Relaxed point defects in SiOS3 (I-4)

Each is one defect in a periodic cell, named by the atoms that it adds and removes. Nearby atoms may have rearranged, and its site needn't be the most stable one. Unless it was free, the lattice is the bulk crystal's, which may come from another functional.

N in place of one O atom (NO11S36Si12, charge -1), loosely relaxed in r2SCAN+rVV10:
60
Lattice="0 10.4577 0 -10.4577 0 0 -5.2288 5.2288 11.4523" pbc="T T T"
O -0.8 1.679 0.118
O -9.674 8.757 0.091
Si -8.38 9.71 0.243
Si -2.107 0.737 0.27
S -7.189 3.755 0.517
S -3.267 6.658 0.541
S -9.172 3.622 1.096
S -1.289 6.826 1.115
S -6.19 2.308 1.586
S -4.264 8.12 1.601
S -7.568 9.527 2.216
S -2.909 11.398 2.249
S -1.611 3.94 2.719
S -8.867 6.527 2.707
S -11.914 1.961 3.296
S -9.009 8.509 3.277
Si -5.997 3.126 3.562
Si -4.49 7.314 3.571
O -6.911 4.457 3.652
O -3.552 6.006 3.723
O -4.456 3.52 3.901
O -6.028 6.93 3.902
Si -3.163 4.47 4.07
Si -7.321 5.97 4.062
S -8.55 12.019 4.29
S -12.409 8.996 4.372
S -3.938 8.85 4.933
S -6.581 12.099 4.943
S -9.556 2.976 5.372
S -11.384 7.564 5.435
S -12.826 4.274 6.045
S -8.106 6.122 6.03
S -3.641 11.711 6.541
S -6.777 9.079 6.563
S -3.822 3.241 7.076
S -6.632 7.102 7.094
Si -11.139 8.388 7.41
Si -9.687 12.529 7.361
O -12.044 9.723 7.539
N -8.718 11.249 7.479
O -11.286 12.291 7.709
O -9.595 8.635 7.79
Si -8.366 9.73 7.882
Si -12.493 11.248 7.873
S -7.194 3.828 8.21
S -13.73 6.692 8.167
S -9.192 14.186 8.675
S -11.762 6.856 8.758
S -4.308 8.124 9.226
S -6.234 12.78 9.247
S -13.338 11.411 9.842
S -7.505 9.449 9.879
S -12.056 14.411 10.346
S -8.885 6.497 10.385
S -11.901 12.427 10.908
S -8.955 8.497 10.952
Si -14.964 7.312 11.195
Si -5.985 13.592 11.196
O -14.011 6.014 11.341
O -6.925 14.889 11.401

N in place of one O atom (NO11S36Si12, charge +1), loosely relaxed in r2SCAN+rVV10:
60
Lattice="0 10.4577 0 -10.4577 0 0 -5.2288 5.2288 11.4523" pbc="T T T"
O -0.743 1.709 0.046
Si -2.074 0.803 0.144
O -9.707 8.785 0.104
Si -8.383 9.693 0.274
S -3.329 6.695 0.537
S -7.139 3.677 0.692
S -9.153 3.593 1.142
S -1.337 6.868 1.059
S -4.333 8.14 1.603
S -6.255 2.195 1.829
S -2.947 0.98 2.089
S -7.637 9.52 2.282
S -1.679 3.964 2.605
S -8.905 6.474 2.72
S -1.503 1.973 3.154
S -9.094 8.462 3.265
Si -4.521 7.327 3.573
Si -5.996 3.169 3.7
O -3.565 6.031 3.744
O -6.979 4.434 3.809
O -6.048 6.91 3.94
O -4.456 3.555 4.005
Si -3.135 4.502 4.048
Si -7.364 5.991 4.095
S -1.983 9.006 4.296
S -3.958 8.903 4.891
S -11.465 7.523 5.338
S -8.376 11.714 5.324
S -9.697 2.898 5.398
S -6.38 12.311 5.392
S -12.641 4.3 5.973
S -8.207 6.218 6.051
S -6.721 9.104 6.407
S -3.467 11.78 6.518
N -8.655 11.364 6.944
S -3.571 3.297 7.121
S -6.695 7.151 7.088
Si -11.196 8.345 7.293
Si -9.774 12.641 7.435
O -9.666 8.859 7.506
O -12.192 9.598 7.527
Si -8.326 9.745 7.618
O -11.163 12.004 7.909
Si -12.526 11.119 7.962
S -7.243 3.839 8.196
S -13.653 6.643 8.164
S -11.652 6.798 8.685
S -9.182 14.03 8.875
S -14.651 8.112 9.211
S -6.111 12.873 9.153
S -7.682 9.756 9.657
S -13.381 11.307 9.916
S -8.753 6.624 10.149
S -12.076 14.328 10.385
S -9.059 8.589 10.681
S -11.952 12.354 10.981
Si -14.884 7.308 11.183
Si -6.003 13.636 11.166
O -6.957 14.938 11.263
O -13.943 6.008 11.358

N in place of one O atom (NO11S36Si12, atomic moments summing to 0.7 μB), loosely relaxed in r2SCAN+rVV10:
60
Lattice="0 10.4577 0 -10.4577 0 0 -5.2288 5.2288 11.4523" pbc="T T T"
O -0.792 1.699 0.109
O -9.668 8.765 0.112
Si -2.086 0.744 0.252
Si -8.37 9.717 0.258
S -7.181 3.757 0.544
S -3.277 6.69 0.553
S -9.163 3.627 1.121
S -1.297 6.836 1.125
S -6.188 2.297 1.602
S -4.29 8.145 1.6
S -7.565 9.53 2.239
S -2.927 11.408 2.211
S -1.62 3.943 2.7
S -8.879 6.531 2.717
S -11.936 1.96 3.271
S -9.017 8.514 3.286
Si -5.989 3.143 3.562
Si -4.497 7.326 3.569
O -6.92 4.46 3.658
O -3.559 6.018 3.715
O -4.451 3.529 3.902
O -6.033 6.941 3.922
Si -3.16 4.486 4.065
Si -7.323 5.977 4.054
S -12.421 9.005 4.36
S -8.519 11.95 4.42
S -3.947 8.869 4.925
S -6.546 12.131 4.99
S -9.586 2.973 5.379
S -11.414 7.551 5.414
S -12.814 4.295 6.04
S -8.12 6.109 6.04
S -6.803 9.083 6.509
S -3.637 11.73 6.531
S -3.803 3.26 7.077
S -6.68 7.129 7.105
Si -9.725 12.566 7.346
Si -11.187 8.372 7.383
N -8.706 11.271 7.437
O -12.067 9.72 7.529
O -9.632 8.649 7.745
O -11.289 12.263 7.726
Si -8.395 9.709 7.807
Si -12.522 11.239 7.881
S -7.173 3.778 8.2
S -13.757 6.704 8.176
S -11.781 6.852 8.751
S -9.143 14.081 8.762
S -4.304 8.155 9.243
S -6.169 12.777 9.247
S -7.593 9.566 9.847
S -13.344 11.408 9.855
S -8.84 6.523 10.316
S -12.055 14.409 10.353
S -8.962 8.504 10.904
S -11.9 12.424 10.917
Si -14.944 7.321 11.207
Si -5.971 13.598 11.211
O -14 6.019 11.351
O -6.921 14.899 11.365
